Relaxed point defects in Co6Si2B (P-62m)

Each is one defect in a periodic cell, named by the atoms that it adds and removes. Nearby atoms may have rearranged, and its site needn't be the most stable one. Unless it was free, the lattice is the bulk crystal's, which may come from another functional.

Cu in place of one Co atom (B12Co71CuSi24, net moment 0.7 μB), relaxed in r2SCAN:
108
Lattice="-3.0642 5.3074 -8.1163 0 0 16.2327 9.4402 5.4503 0" pbc="T T T"
B -2.946 5.286 -6.764
Co -1.484 5.24 -5.374
Co 2.394 6.659 -5.421
Co 5.593 9.483 -5.435
Si 0.08 7.108 -5.348
B -3.021 5.273 -4.064
Co 0.799 5.298 -4.058
Co 4.202 7.534 -4.065
Co 7.536 8.545 -4.048
Si 0.091 3.532 -2.703
Co 2.471 4.006 -2.683
Co -1.511 5.233 -2.731
Co 4.684 5.428 -2.718
Co 2.397 6.661 -2.7
Si 0.083 7.074 -2.72
Si 6.13 7.258 -2.693
Co 5.584 9.479 -2.695
Co 1.257 2.052 -1.354
B -2.983 5.278 -1.356
Co 4.217 7.528 -1.354
Co 7.572 8.558 -1.35
Co 0.762 5.311 -1.349
B 3.191 5.336 -1.349
Co 7.075 5.631 -1.347
Co -0.699 1.316 0.014
Si 0.091 3.534 0.016
Si 6.335 3.842 0.017
Co 2.464 4.022 -0.015
Co -1.517 5.24 0.025
Co 4.689 5.428 0.013
Co 2.396 6.663 0.006
Si 0.07 7.071 0.028
Si 6.137 7.26 -0.005
Co 5.582 9.475 -0.015
Co 1.314 2.028 1.353
Co 4.48 3.241 1.353
B -3.028 5.267 1.353
Co 0.786 5.299 1.353
B 3.169 5.32 1.353
Co 7.062 5.644 1.353
Co 4.219 7.538 1.353
Co 7.552 8.548 1.353
Co -0.699 1.316 2.692
Si 0.091 3.534 2.689
Si 6.335 3.842 2.688
Co 2.464 4.022 2.72
Co -1.517 5.24 2.681
Co 4.689 5.428 2.693
Co 2.396 6.663 2.699
Si 0.07 7.071 2.677
Si 6.137 7.26 2.71
Co 5.582 9.475 2.72
Co 1.257 2.052 4.059
Co 4.522 3.27 4.063
B -2.983 5.278 4.061
Co 0.762 5.311 4.054
B 3.191 5.336 4.055
Co 7.075 5.631 4.053
Co 4.217 7.528 4.059
Co 7.572 8.558 4.056
Co -0.712 1.316 5.415
Si 0.091 3.532 5.409
Si 6.336 3.842 5.424
Co 2.471 4.006 5.388
Co -1.511 5.233 5.437
Co 4.684 5.428 5.424
Co 2.397 6.661 5.406
Si 0.083 7.074 5.426
Si 6.13 7.258 5.398
Co 5.584 9.479 5.4
Co 1.294 2.018 6.754
Co 4.484 3.246 6.77
B -3.021 5.273 6.769
Co 0.799 5.298 6.763
B 3.159 5.316 6.761
Co 7.052 5.641 6.759
Co 4.202 7.534 6.77
Co 7.536 8.545 6.754
Si 0.071 3.496 8.028
Co -0.716 1.3 8.104
Si 6.331 3.836 8.108
Co 2.469 3.998 8.119
Co -1.484 5.24 8.08
Co 4.688 5.429 8.09
Co 2.394 6.659 8.126
Si 0.08 7.108 8.053
Si 6.142 7.264 8.127
Co 5.593 9.483 8.14
Co 1.225 2.082 9.469
Co 4.498 3.269 9.469
Cu 0.758 5.275 9.469
B 3.237 5.31 9.469
Co 7.064 5.626 9.469
Co 4.224 7.53 9.469
Co 7.603 8.564 9.469
Co -0.716 1.3 10.835
Si 6.331 3.836 10.83
Co 2.469 3.998 10.82
Co 4.688 5.429 10.848
Si 6.142 7.264 10.811
Si 0.071 3.496 10.91
Co 1.294 2.018 12.184
Co 4.484 3.246 12.168
B 3.159 5.316 12.177
Co 7.052 5.641 12.179
Co -0.712 1.316 13.523
Si 6.336 3.842 13.514
Co 4.522 3.27 14.875

Cu in place of one Si atom (B12Co72CuSi23, net moment 0.2 μB), relaxed in r2SCAN:
108
Lattice="-3.0642 5.3074 -8.1163 0 0 16.2327 9.4402 5.4503 0" pbc="T T T"
B 6.381 10.703 -6.763
Co -1.553 5.342 -5.394
Co 2.469 6.691 -5.4
Si 3.284 8.932 -5.406
Co 5.66 9.4 -5.407
Co 4.452 7.435 -4.062
B 6.372 10.714 -4.061
Co -1.753 3.182 -4.04
Co 0.804 5.503 -4.042
Co 2.406 4.087 -2.696
Co 4.739 5.325 -2.712
Co -1.566 5.356 -2.7
Co 2.476 6.7 -2.716
Si 6.323 7.156 -2.706
Si 3.273 8.932 -2.705
Co 5.632 9.4 -2.733
Si 0.066 3.723 -2.579
Co 1.128 2.056 -1.377
B 3.261 5.37 -1.362
Co 0.854 5.568 -1.367
Co 4.445 7.434 -1.356
Co 7.567 8.64 -1.352
B 6.341 10.7 -1.365
Co 7.039 5.387 -1.349
Si 2.998 1.886 0
Cu 0.072 3.692 0
Co 2.451 4.129 0
Co 4.742 5.32 0
Co -1.629 5.368 0
Co 2.483 6.707 0
Co 8.678 6.749 0
Si 6.317 7.139 0
Si 3.256 8.932 0
Co 5.614 9.4 0
Co 7.039 5.387 1.349
Co 1.128 2.056 1.377
Co 4.399 3.182 1.362
B 3.261 5.37 1.362
Co 0.854 5.568 1.367
Co 4.445 7.434 1.356
Co 7.567 8.64 1.352
B 6.341 10.7 1.365
Si 0.066 3.723 2.579
Si 2.996 1.862 2.74
Co 2.406 4.087 2.696
Co 4.739 5.325 2.712
Co -1.566 5.356 2.7
Co 2.476 6.7 2.716
Co 8.662 6.747 2.687
Si 6.323 7.156 2.706
Si 3.273 8.932 2.705
Co 5.632 9.4 2.733
Co 1.036 2.149 4.048
Co -1.753 3.182 4.04
Co 7.028 5.401 4.049
Co 0.804 5.503 4.042
Co 4.393 3.193 4.065
B 3.236 5.344 4.056
Co 4.452 7.435 4.062
B 6.372 10.714 4.061
Si 2.964 1.868 5.399
Si 0.081 3.744 5.399
Co 2.401 4.088 5.407
Co -1.553 5.342 5.394
Co 4.729 5.325 5.414
Co 2.469 6.691 5.4
Co 8.654 6.743 5.407
Si 6.326 7.161 5.405
Si 3.284 8.932 5.406
Co 5.66 9.4 5.407
Co 1.044 2.14 6.761
Co -1.763 3.179 6.759
Co 4.37 3.179 6.761
B 3.232 5.348 6.762
Co 7.022 5.395 6.758
Co 0.812 5.537 6.76
Co 4.446 7.436 6.761
B 6.381 10.703 6.763
Si 2.962 1.848 8.116
Si 0.086 3.746 8.116
Co 2.401 4.083 8.116
Co -1.55 5.34 8.116
Co 4.723 5.324 8.116
Co 2.472 6.693 8.116
Co 8.645 6.743 8.116
Si 6.317 7.152 8.116
Si 3.281 8.928 8.116
Co 5.662 9.396 8.116
Co 1.044 2.14 9.472
Co -1.763 3.179 9.474
Co 4.37 3.179 9.472
B 3.232 5.348 9.471
Co 7.022 5.395 9.475
Co 0.812 5.537 9.473
Co 4.446 7.436 9.472
Si 2.964 1.868 10.834
Si 0.081 3.744 10.834
Co 2.401 4.088 10.826
Co 4.729 5.325 10.819
Co 8.654 6.743 10.826
Si 6.326 7.161 10.828
Co 1.036 2.149 12.185
Co 4.393 3.193 12.168
B 3.236 5.344 12.176
Co 7.028 5.401 12.184
Si 2.996 1.862 13.493
Co 8.662 6.747 13.546
Co 4.399 3.182 14.871

Cu in place of one B atom (B11Co72CuSi24, net moment 1.9 μB), relaxed in r2SCAN:
108
Lattice="-3.0642 5.3074 -8.1163 0 0 16.2327 9.4402 5.4503 0" pbc="T T T"
Cu -3.017 5.225 -6.764
Co 2.434 6.685 -5.417
Co -1.386 5.323 -5.23
Co 5.524 9.312 -5.23
Co -1.811 3.136 -4.058
B -3.061 5.302 -4.1
Co 0.823 5.413 -4.034
Co 4.341 7.444 -4.034
Si 0.082 3.638 -2.72
Co 2.445 4.057 -2.699
Co -1.542 5.308 -2.728
Co 4.704 5.361 -2.699
Co 2.432 6.689 -2.69
Si 6.249 7.199 -2.72
Co 5.614 9.44 -2.728
Co 1.187 2.131 -1.365
Co -1.849 3.203 -1.388
B -3.047 5.278 -1.367
Co 0.779 5.412 -1.353
Co 7.002 5.488 -1.365
Co 4.364 7.482 -1.353
B 3.2 5.358 -1.348
Co -0.827 1.432 -0.114
Si 3.094 1.84 -0.016
Si 0.086 3.654 -0.012
Si 6.3 3.691 -0.016
Co 2.433 4.062 -0.006
Co -1.547 5.301 0.005
Co 4.706 5.374 -0.006
Co 2.434 6.686 0.008
Si 6.233 7.203 -0.012
Co 5.623 9.441 0.005
Co 1.154 2.066 1.353
Co -1.826 3.162 1.353
Co 4.425 3.236 1.353
B -3.055 5.291 1.353
B 3.206 5.347 1.353
Co 0.777 5.413 1.353
Co 7.074 5.484 1.353
Co 4.364 7.484 1.353
Si 3.094 1.84 2.721
Si 0.086 3.654 2.718
Si 6.3 3.691 2.721
Co 2.433 4.062 2.711
Co -1.547 5.301 2.7
Co 4.706 5.374 2.711
Co 2.434 6.686 2.697
Si 6.233 7.203 2.718
Co 5.623 9.441 2.7
Co -0.827 1.432 2.82
Co 1.187 2.131 4.07
Co -1.849 3.203 4.093
Co 4.43 3.227 4.065
B -3.047 5.278 4.072
Co 0.779 5.412 4.059
B 3.2 5.358 4.054
Co 7.002 5.488 4.07
Co 4.364 7.482 4.059
Co -0.756 1.31 5.404
Si 3.069 1.815 5.412
Si 0.082 3.638 5.426
Si 6.334 3.7 5.412
Co 2.445 4.057 5.405
Co -1.542 5.308 5.434
Co 4.704 5.361 5.405
Co 2.432 6.689 5.395
Si 6.249 7.199 5.426
Co 5.614 9.44 5.434
Co 0.823 5.413 6.739
Co 4.341 7.444 6.739
Co 1.185 2.096 6.761
Co -1.811 3.136 6.764
Co 4.436 3.217 6.766
B -3.061 5.302 6.805
B 3.198 5.362 6.761
Co 7.032 5.472 6.761
Co -1.386 5.323 7.936
Co 5.524 9.312 7.936
Co -0.75 1.299 8.107
Si 3.067 1.814 8.116
Si 0.115 3.62 8.11
Si 6.335 3.701 8.116
Co 2.446 4.055 8.118
Co 4.706 5.359 8.118
Co 2.434 6.685 8.123
Si 6.248 7.161 8.11
Co 1.178 2.091 9.469
Co -1.792 3.104 9.469
Co 4.437 3.216 9.469
Co 0.788 5.417 9.469
B 3.202 5.355 9.469
Co 7.04 5.476 9.469
Co 4.355 7.476 9.469
Co -0.75 1.299 10.831
Si 3.067 1.814 10.822
Si 0.115 3.62 10.828
Si 6.335 3.701 10.822
Co 2.446 4.055 10.82
Co 4.706 5.359 10.82
Si 6.248 7.161 10.828
Co 1.185 2.096 12.177
Co 4.436 3.217 12.173
B 3.198 5.362 12.177
Co 7.032 5.472 12.177
Co -0.756 1.31 13.534
Si 3.069 1.815 13.526
Si 6.334 3.7 13.526
Co 4.43 3.227 14.873

Sb in place of one Co atom (B12Co71SbSi24, net moment 4.2 μB), relaxed in r2SCAN:
108
Lattice="-3.0642 5.3074 -8.1163 0 0 16.2327 9.4402 5.4503 0" pbc="T T T"
B -2.841 4.921 -6.656
Co 2.429 6.693 -5.409
Co -1.481 5.308 -5.349
Co 5.584 9.387 -5.349
B -3.035 5.257 -4.06
Co 0.786 5.419 -4.056
Co 4.354 7.479 -4.056
Co -1.804 3.125 -4.029
Si 0.088 3.65 -2.687
Co 2.433 4.076 -2.699
Co -1.537 5.299 -2.705
Co 4.693 5.381 -2.699
Co 2.424 6.702 -2.748
Si 6.235 7.199 -2.687
Co 5.62 9.431 -2.705
B -3.052 5.286 -1.356
B 3.179 5.395 -1.361
Co 0.798 5.5 -1.371
Co 4.278 7.51 -1.371
Co 1.2 2.167 -1.342
Co -1.82 3.152 -1.332
Co 6.963 5.494 -1.342
Sb -0.717 1.241 0
Si 3.06 1.824 0
Si 6.331 3.713 0
Si 0.153 3.812 0
Co 2.453 4.091 0
Co -1.551 5.315 0
Co 4.67 5.371 0
Co 2.414 6.719 0
Si 6.063 7.224 0
Co 5.613 9.451 0
Co 1.2 2.167 1.342
Co -1.82 3.152 1.332
Co 6.963 5.494 1.342
Co 4.431 3.225 1.352
B -3.052 5.286 1.356
B 3.179 5.395 1.361
Co 0.798 5.5 1.371
Co 4.278 7.51 1.371
Co -0.714 1.237 2.712
Si 3.067 1.83 2.702
Si 0.088 3.65 2.687
Si 6.322 3.709 2.702
Co 2.433 4.076 2.699
Co -1.537 5.299 2.705
Co 4.693 5.381 2.699
Co 2.424 6.702 2.748
Si 6.235 7.199 2.687
Co 5.62 9.431 2.705
Co 1.174 2.118 4.043
Co -1.804 3.125 4.029
Co 4.422 3.241 4.042
Co 7.019 5.493 4.043
B -3.035 5.257 4.06
Co 0.786 5.419 4.056
B 3.201 5.357 4.065
Co 4.354 7.479 4.056
Co -1.481 5.308 5.349
Co 5.584 9.387 5.349
Co -0.744 1.288 5.374
Si 3.048 1.84 5.383
Si 0.095 3.637 5.394
Si 6.323 3.731 5.383
Co 2.433 4.067 5.413
Co 4.702 5.377 5.413
Co 2.429 6.693 5.409
Si 6.243 7.186 5.394
Co -1.79 3.101 6.744
Co 4.433 3.223 6.749
B -2.841 4.921 6.656
Co 1.158 2.105 6.752
Co 0.787 5.419 6.766
B 3.196 5.364 6.763
Co 7.038 5.5 6.752
Co 4.354 7.478 6.766
Co -0.747 1.293 8.116
Si 3.035 1.851 8.116
Si 0.101 3.626 8.116
Si 6.319 3.748 8.116
Co 2.437 4.069 8.116
Co -1.506 5.249 8.116
Co 4.698 5.374 8.116
Co 2.428 6.696 8.116
Si 6.25 7.176 8.116
Co 5.648 9.379 8.116
Co 1.158 2.105 9.481
Co -1.79 3.101 9.488
Co 4.433 3.223 9.484
Co 0.787 5.419 9.467
B 3.196 5.364 9.469
Co 7.038 5.5 9.481
Co 4.354 7.478 9.467
Si 3.048 1.84 10.849
Si 0.095 3.637 10.839
Si 6.323 3.731 10.849
Co 2.433 4.067 10.82
Co 4.702 5.377 10.82
Si 6.243 7.186 10.839
Co -0.744 1.288 10.859
Co 1.174 2.118 12.19
Co 4.422 3.241 12.19
B 3.201 5.357 12.168
Co 7.019 5.493 12.19
Co -0.714 1.237 13.52
Si 3.067 1.83 13.531
Si 6.322 3.709 13.531
Co 4.431 3.225 14.881

Sb in place of one Si atom (B12Co72SbSi23, net moment 0.2 μB), relaxed in r2SCAN:
108
Lattice="-3.0642 5.3074 -8.1163 0 0 16.2327 9.4402 5.4503 0" pbc="T T T"
B -2.984 5.251 -6.753
Co -1.509 5.217 -5.384
Co 2.408 6.658 -5.416
Si 0.108 7.073 -5.386
Co 5.586 9.478 -5.405
B -3.01 5.288 -4.056
Co 0.793 5.306 -4.063
Co 4.22 7.535 -4.071
Co 7.551 8.546 -4.051
Si 0.097 3.532 -2.771
Co 2.474 4.005 -2.703
Co -1.519 5.236 -2.697
Co 4.687 5.426 -2.711
Co 2.413 6.675 -2.736
Si 0.078 7.095 -2.737
Si 6.115 7.249 -2.728
Co 5.569 9.481 -2.726
B 3.184 5.349 -1.363
Co 0.812 5.4 -1.406
Co 7.056 5.632 -1.361
Co 4.213 7.529 -1.359
Co 7.466 8.538 -1.398
B 6.394 10.721 -1.363
Sb 0.083 3.534 0
Si 6.337 3.834 0
Co 2.548 4.028 0
Co -1.597 5.314 0
Co 4.694 5.428 0
Co 2.403 6.68 0
Co 8.714 6.669 0
Si 0.068 7.099 0
Si 6.125 7.252 0
Co 5.555 9.472 0
Co 1.344 1.958 1.402
Co 4.516 3.253 1.359
B 3.184 5.349 1.363
Co 0.812 5.4 1.406
Co 7.056 5.632 1.361
Co 4.213 7.529 1.359
Co 7.466 8.538 1.398
B 6.394 10.721 1.363
Co -0.712 1.32 2.699
Si 6.34 3.838 2.703
Co 2.474 4.005 2.703
Co -1.519 5.236 2.697
Co 4.687 5.426 2.711
Co 2.413 6.675 2.736
Si 0.078 7.095 2.737
Si 6.115 7.249 2.728
Co 5.569 9.481 2.726
Si 0.097 3.532 2.771
Co 1.275 2.028 4.064
Co 4.506 3.27 4.051
B -3.01 5.288 4.056
Co 0.793 5.306 4.063
B 3.184 5.316 4.064
Co 7.064 5.634 4.055
Co 4.22 7.535 4.071
Co 7.551 8.546 4.051
Co -0.717 1.321 5.409
Si 0.091 3.532 5.406
Si 6.333 3.838 5.408
Co 2.469 4.011 5.414
Co -1.509 5.217 5.384
Co 4.692 5.427 5.414
Co 2.408 6.658 5.416
Si 0.108 7.073 5.386
Si 6.14 7.257 5.416
Co 5.586 9.478 5.405
Co 1.27 2.06 6.755
Co 4.494 3.251 6.754
B -2.984 5.251 6.753
Co 0.778 5.301 6.76
B 3.184 5.32 6.763
Co 7.058 5.63 6.76
Co 4.221 7.527 6.765
Co 7.563 8.555 6.758
Co -0.723 1.327 8.116
Si 0.094 3.534 8.116
Si 6.324 3.833 8.116
Co 2.468 4.016 8.116
Co -1.501 5.217 8.116
Co 4.691 5.423 8.116
Co 2.407 6.656 8.116
Si 0.112 7.075 8.116
Si 6.143 7.253 8.116
Co 5.58 9.462 8.116
Co 1.27 2.06 9.478
Co 4.494 3.251 9.479
Co 0.778 5.301 9.473
B 3.184 5.32 9.469
Co 7.058 5.63 9.472
Co 4.221 7.527 9.467
Co 7.563 8.555 9.474
Co -0.717 1.321 10.823
Si 0.091 3.532 10.826
Si 6.333 3.838 10.825
Co 2.469 4.011 10.819
Co 4.692 5.427 10.819
Si 6.14 7.257 10.817
Co 1.275 2.028 12.168
Co 4.506 3.27 12.182
B 3.184 5.316 12.169
Co 7.064 5.634 12.178
Co -0.712 1.32 13.534
Si 6.34 3.838 13.53
Co 1.344 1.958 14.83
Co 4.516 3.253 14.874

Sb in place of one B atom (B11Co72SbSi24, net moment 2.5 μB), relaxed in r2SCAN:
108
Lattice="-3.0642 5.3074 -8.1163 0 0 16.2327 9.4402 5.4503 0" pbc="T T T"
Sb -3.051 5.284 -6.764
Co 2.432 6.688 -5.435
Co -1.366 5.299 -5.122
Co 5.534 9.283 -5.122
Co -1.795 3.109 -4.039
B -3.053 5.289 -3.992
Co 0.844 5.426 -4.022
Co 4.32 7.432 -4.022
Si 0.088 3.641 -2.712
Co 2.455 4.063 -2.702
Co -1.525 5.319 -2.669
Co 4.695 5.356 -2.702
Co 2.43 6.692 -2.675
Si 6.243 7.195 -2.712
Co 5.596 9.431 -2.669
Co 1.225 2.149 -1.397
Co -1.876 3.25 -1.376
Co 6.967 5.464 -1.397
B -3.048 5.28 -1.332
Co 0.787 5.4 -1.342
B 3.197 5.363 -1.343
Co 4.37 7.469 -1.342
Co -0.848 1.469 -0.279
Si 3.086 1.831 -0.012
Si 0.084 3.637 -0.016
Si 6.312 3.693 -0.012
Co 2.445 4.064 -0.001
Co -1.533 5.309 0.009
Co 4.698 5.364 -0.001
Co 2.43 6.691 0.019
Si 6.249 7.196 -0.016
Co 5.609 9.433 0.009
Co 1.206 2.151 1.353
Co -1.819 3.151 1.353
Co 4.431 3.226 1.353
B -3.036 5.259 1.353
Co 0.779 5.398 1.353
B 3.202 5.355 1.353
Co 6.975 5.482 1.353
Co 4.376 7.475 1.353
Si 3.086 1.831 2.718
Si 0.084 3.637 2.722
Si 6.312 3.693 2.718
Co 2.445 4.064 2.706
Co -1.533 5.309 2.696
Co 4.698 5.364 2.706
Co 2.43 6.691 2.686
Si 6.249 7.196 2.722
Co 5.609 9.433 2.696
Co -0.848 1.469 2.984
B -3.048 5.28 4.037
Co 0.787 5.4 4.048
B 3.197 5.363 4.048
Co 4.37 7.469 4.048
Co 1.225 2.149 4.102
Co -1.876 3.25 4.082
Co 4.437 3.216 4.067
Co 6.967 5.464 4.102
Co -0.759 1.314 5.435
Si 3.084 1.821 5.442
Si 0.088 3.641 5.417
Si 6.321 3.69 5.442
Co 2.455 4.063 5.407
Co -1.525 5.319 5.375
Co 4.695 5.356 5.407
Co 2.43 6.692 5.38
Si 6.243 7.195 5.417
Co 5.596 9.431 5.375
Co -1.795 3.109 6.744
B -3.053 5.289 6.698
Co 0.844 5.426 6.728
Co 4.32 7.432 6.728
Co 1.185 2.103 6.776
Co 4.431 3.226 6.783
B 3.192 5.373 6.764
Co 7.026 5.476 6.776
Co -1.366 5.299 7.827
Co 5.534 9.283 7.827
Co -0.743 1.287 8.134
Si 3.073 1.812 8.125
Si 0.112 3.617 8.104
Si 6.335 3.695 8.125
Co 2.442 4.06 8.117
Co 4.703 5.366 8.117
Co 2.432 6.688 8.141
Si 6.252 7.162 8.104
Co 1.187 2.11 9.469
Co -1.786 3.093 9.469
Co 4.427 3.232 9.469
B 3.205 5.349 9.469
Co 0.766 5.408 9.469
Co 7.02 5.477 9.469
Co 4.374 7.491 9.469
Co -0.743 1.287 10.804
Si 3.073 1.812 10.813
Si 0.112 3.617 10.834
Si 6.335 3.695 10.813
Co 2.442 4.06 10.821
Co 4.703 5.366 10.821
Si 6.252 7.162 10.834
Co 1.185 2.103 12.162
Co 4.431 3.226 12.155
B 3.192 5.373 12.174
Co 7.026 5.476 12.162
Co -0.759 1.314 13.503
Si 3.084 1.821 13.496
Si 6.321 3.69 13.496
Co 4.437 3.216 14.872

P in place of one Co atom (B12Co71PSi24, net moment 3.5 μB), relaxed in r2SCAN:
108
Lattice="-3.0642 5.3074 -8.1163 0 0 16.2327 9.4402 5.4503 0" pbc="T T T"
B -2.991 5.181 -6.704
Co -1.514 5.301 -5.387
Co 2.436 6.682 -5.401
Co 5.607 9.411 -5.387
Co -1.818 3.149 -4.051
Co 0.777 5.425 -4.061
Co 4.353 7.49 -4.061
B -3.011 5.215 -4.028
Si 0.09 3.65 -2.708
Co 2.427 4.051 -2.695
Co -1.533 5.281 -2.673
Co 4.719 5.374 -2.695
Co 2.438 6.678 -2.739
Si 6.234 7.198 -2.708
Co 5.633 9.419 -2.673
B 3.2 5.358 -1.352
Co 0.801 5.482 -1.362
Co 4.292 7.497 -1.362
Co 0.987 2.074 -1.294
Co -1.734 3.004 -1.306
Co 7.15 5.633 -1.294
P -0.728 1.262 0
Si 2.985 1.817 0
Si 0.119 3.775 0
Si 6.374 3.774 0
Co 2.435 4.051 0
Co -1.563 5.28 0
Co 4.715 5.367 0
Co 2.433 6.686 0
Si 6.111 7.235 0
Co 5.649 9.444 0
Co 0.987 2.074 1.294
Co -1.734 3.004 1.306
Co 4.443 3.205 1.339
Co 7.15 5.633 1.294
B 3.2 5.358 1.352
Co 0.801 5.482 1.362
Co 4.292 7.497 1.362
Si 3.03 1.824 2.669
Si 0.09 3.65 2.708
Si 6.346 3.738 2.669
Co 2.427 4.051 2.695
Co -1.533 5.281 2.673
Co 4.719 5.374 2.695
Co 2.438 6.678 2.739
Si 6.234 7.198 2.708
Co 5.633 9.419 2.673
Co -0.726 1.257 2.824
Co 4.433 3.222 4.035
B -3.011 5.215 4.028
Co 1.193 2.118 4.056
Co -1.818 3.149 4.051
B 3.212 5.337 4.055
Co 0.777 5.425 4.061
Co 7.009 5.476 4.056
Co 4.353 7.49 4.061
Co -0.748 1.295 5.377
Si 3.057 1.832 5.397
Si 0.091 3.639 5.412
Si 6.325 3.719 5.397
Co 2.435 4.061 5.412
Co -1.514 5.301 5.387
Co 4.706 5.372 5.412
Co 2.436 6.682 5.401
Si 6.243 7.191 5.412
Co 5.607 9.411 5.387
B -2.991 5.181 6.704
B -0.003 0.006 6.766
Co 1.159 2.1 6.763
Co -1.809 3.134 6.755
Co 4.442 3.207 6.757
Co 0.787 5.437 6.771
B 3.2 5.358 6.763
Co 7.042 5.497 6.763
Co 4.338 7.488 6.771
Co -0.764 1.324 8.116
Si 3.036 1.834 8.116
Si 0.097 3.646 8.116
Si 6.334 3.738 8.116
Co 2.439 4.062 8.116
Co -1.535 5.254 8.116
Co 4.702 5.369 8.116
Co 2.431 6.689 8.116
Si 6.235 7.19 8.116
Co 5.658 9.406 8.116
B -0.003 0.006 9.466
Co 1.159 2.1 9.47
Co -1.809 3.134 9.478
Co 4.442 3.207 9.476
Co 0.787 5.437 9.462
B 3.2 5.358 9.47
Co 7.042 5.497 9.47
Co 4.338 7.488 9.462
Si 3.057 1.832 10.836
Si 0.091 3.639 10.82
Si 6.325 3.719 10.836
Co 2.435 4.061 10.821
Co 4.706 5.372 10.821
Si 6.243 7.191 10.82
Co -0.748 1.295 10.855
Co 1.193 2.118 12.177
Co 4.433 3.222 12.198
B 3.212 5.337 12.178
Co 7.009 5.476 12.177
Co -0.726 1.257 13.409
Si 3.03 1.824 13.564
Si 6.346 3.738 13.564
Co 4.443 3.205 14.894

P in place of one Si atom (B12Co72PSi23, net moment 0.1 μB), relaxed in r2SCAN:
108
Lattice="-3.0642 5.3074 -8.1163 0 0 16.2327 9.4402 5.4503 0" pbc="T T T"
B -3.022 5.292 -6.766
Co -1.518 5.254 -5.429
Co 2.401 6.659 -5.419
Si 0.069 7.077 -5.441
Co 5.582 9.481 -5.415
B -3.005 5.276 -4.06
Co 0.782 5.33 -4.069
Co 4.216 7.525 -4.054
Co 7.54 8.562 -4.073
Si 0.082 3.536 -2.805
Co 2.47 4.006 -2.72
Co -1.512 5.239 -2.712
Co 4.69 5.422 -2.71
Co 2.398 6.649 -2.689
Si 0.09 7.063 -2.673
Si 6.142 7.262 -2.701
Co 5.588 9.48 -2.698
B -2.996 5.288 -1.351
B 3.187 5.305 -1.353
Co 7.063 5.635 -1.356
Co 7.59 8.562 -1.361
Co 1.225 2.108 -1.34
Co 0.768 5.235 -1.341
Co 4.218 7.526 -1.348
Co -0.715 1.341 0
P 0.085 3.54 0
Si 6.339 3.839 0
Co 2.477 3.997 0
Co -1.492 5.215 0
Co 4.691 5.425 0
Co 2.395 6.642 0
Si 0.088 7.056 0
Si 6.148 7.264 0
Co 5.597 9.48 0
Co 1.225 2.108 1.34
Co 4.499 3.254 1.349
Co 0.768 5.235 1.341
Co 4.218 7.526 1.348
B -2.996 5.288 1.351
B 3.187 5.305 1.353
Co 7.063 5.635 1.356
Co 7.59 8.562 1.361
Co -0.712 1.322 2.72
Si 6.332 3.833 2.708
Co 2.47 4.006 2.72
Co -1.512 5.239 2.712
Co 4.69 5.422 2.71
Co 2.398 6.649 2.689
Si 0.09 7.063 2.673
Si 6.142 7.262 2.701
Co 5.588 9.48 2.698
Si 0.082 3.536 2.805
Co 1.294 2.031 4.067
Co 4.496 3.237 4.063
B -3.005 5.276 4.06
Co 0.782 5.33 4.069
B 3.179 5.328 4.062
Co 7.063 5.634 4.063
Co 4.216 7.525 4.054
Co 7.54 8.562 4.073
Co -0.71 1.322 5.41
Si 0.091 3.538 5.418
Si 6.335 3.833 5.412
Co 2.472 4.003 5.411
Co -1.518 5.254 5.429
Co 4.689 5.422 5.411
Co 2.401 6.659 5.419
Si 0.069 7.077 5.441
Si 6.133 7.257 5.419
Co 5.582 9.481 5.415
Co 1.273 2.036 6.768
Co 4.507 3.256 6.773
B -3.022 5.292 6.766
Co 0.783 5.299 6.769
B 3.182 5.314 6.767
Co 7.07 5.634 6.765
Co 4.218 7.531 6.765
Co 7.562 8.561 6.765
Co -0.708 1.32 8.116
Si 0.086 3.539 8.116
Si 6.344 3.839 8.116
Co 2.473 3.998 8.116
Co -1.522 5.261 8.116
Co 4.693 5.428 8.116
Co 2.402 6.656 8.116
Si 0.071 7.065 8.116
Si 6.141 7.265 8.116
Co 5.586 9.486 8.116
Co 1.273 2.036 9.465
Co 4.507 3.256 9.46
Co 0.783 5.299 9.464
B 3.182 5.314 9.466
Co 7.07 5.634 9.467
Co 4.218 7.531 9.467
Co 7.562 8.561 9.468
Co -0.71 1.322 10.823
Si 0.091 3.538 10.814
Si 6.335 3.833 10.82
Co 2.472 4.003 10.821
Co 4.689 5.422 10.822
Si 6.133 7.257 10.814
Co 1.294 2.031 12.166
Co 4.496 3.237 12.17
B 3.179 5.328 12.171
Co 7.063 5.634 12.17
Co -0.712 1.322 13.513
Si 6.332 3.833 13.525
Co 4.499 3.254 14.884
